Relaxed structures from a DFT study of the aqueous equilibrium [P(OH)4]⁺ ⇌ [PO(OH)3] + H⁺

They can include metastable forms and fragments. Learned potentials proposed many of the starting structures.

A dissolved species (4 H, 4 O and 1 P atoms, charge +1, singlet), relaxed in B3LYP-D4 in a continuum of water:
9
pbc="F F F"
P -0.001 0.001 0.001
O -0.52 -0.877 -1.158
O -0.577 -0.591 1.305
O -0.449 1.477 -0.057
O 1.54 -0.007 -0.087
H -1.4 1.684 0.033
H 2.053 0.547 0.534
H -0.204 -0.693 -2.065
H -0.443 -1.541 1.494

A dissolved species (4 H, 4 O and 1 P atoms, charge +1, singlet), relaxed in B3LYP-D4 in a continuum of water:
9
pbc="F F F"
P -0.079 -0.079 -0.1
O -1.301 -0.004 -1.036
O -0.299 -1.269 0.859
O 1.07 -0.27 -1.116
O 0.132 1.162 0.802
H -2.189 0.07 -0.634
H 0.286 -1.374 1.636
H 1.99 -0.241 -0.788
H 0.389 2.005 0.378

A dissolved species (4 H, 4 O and 1 P atoms, charge +1, singlet), relaxed in B3LYP-D4 in a continuum of water:
9
pbc="F F F"
P -0.047 -0.068 0.128
O -0.158 -1.464 -0.522
O 1.33 -0.003 0.823
O -0.288 1.086 -0.875
O -1.132 0.047 1.214
H -0.922 -1.649 -1.104
H 2.143 -0.047 0.282
H 0.33 1.2 -1.625
H -1.255 0.898 1.679

A dissolved species with 12 outer waters (28 H, 16 O and 1 P atoms, charge +1, singlet), relaxed in B3LYP-D4 in a continuum of water:
45
pbc="F F F"
P -1.106 0.565 1.078
O -1.506 0.308 -0.386
O -1.464 -0.588 2.026
O -1.908 1.784 1.592
O 0.426 0.809 1.177
H -1.941 2.619 0.962
H 0.88 1.46 0.461
H -0.828 -0.199 -1.063
H -1.259 -1.604 1.729
O 1.534 2.24 -0.52
H 0.852 2.637 -1.125
H 2.05 2.99 -0.125
O 1.464 -3.517 2.151
H 1.573 -3.565 3.113
H 1.897 -2.668 1.882
O -0.45 3.189 -2.093
H -0.709 2.454 -2.713
H -0.227 3.945 -2.657
O -1.108 1.101 -3.695
H -0.719 0.322 -3.239
H -0.677 1.131 -4.562
O -2.848 -4.557 2.518
H -3.32 -5.112 1.876
H -3.548 -4.054 2.965
O -1.017 -2.925 1.365
H -0.122 -3.197 1.717
H -1.689 -3.528 1.78
O 2.462 -1.133 1.247
H 1.738 -0.483 1.374
H 3.208 -0.788 1.763
O 2.495 -0.231 -1.437
H 2.308 0.707 -1.214
H 2.624 -0.649 -0.557
O -0.057 -0.845 -2.001
H 0.911 -0.677 -1.815
H -0.226 -1.816 -1.848
O -0.602 -3.384 -1.347
H -1.41 -3.726 -1.757
H -0.825 -3.265 -0.393
O -1.972 3.793 0.069
H -1.474 3.583 -0.765
H -2.88 3.991 -0.209
O 2.944 4.289 0.557
H 3.885 4.078 0.671
H 2.637 4.517 1.45
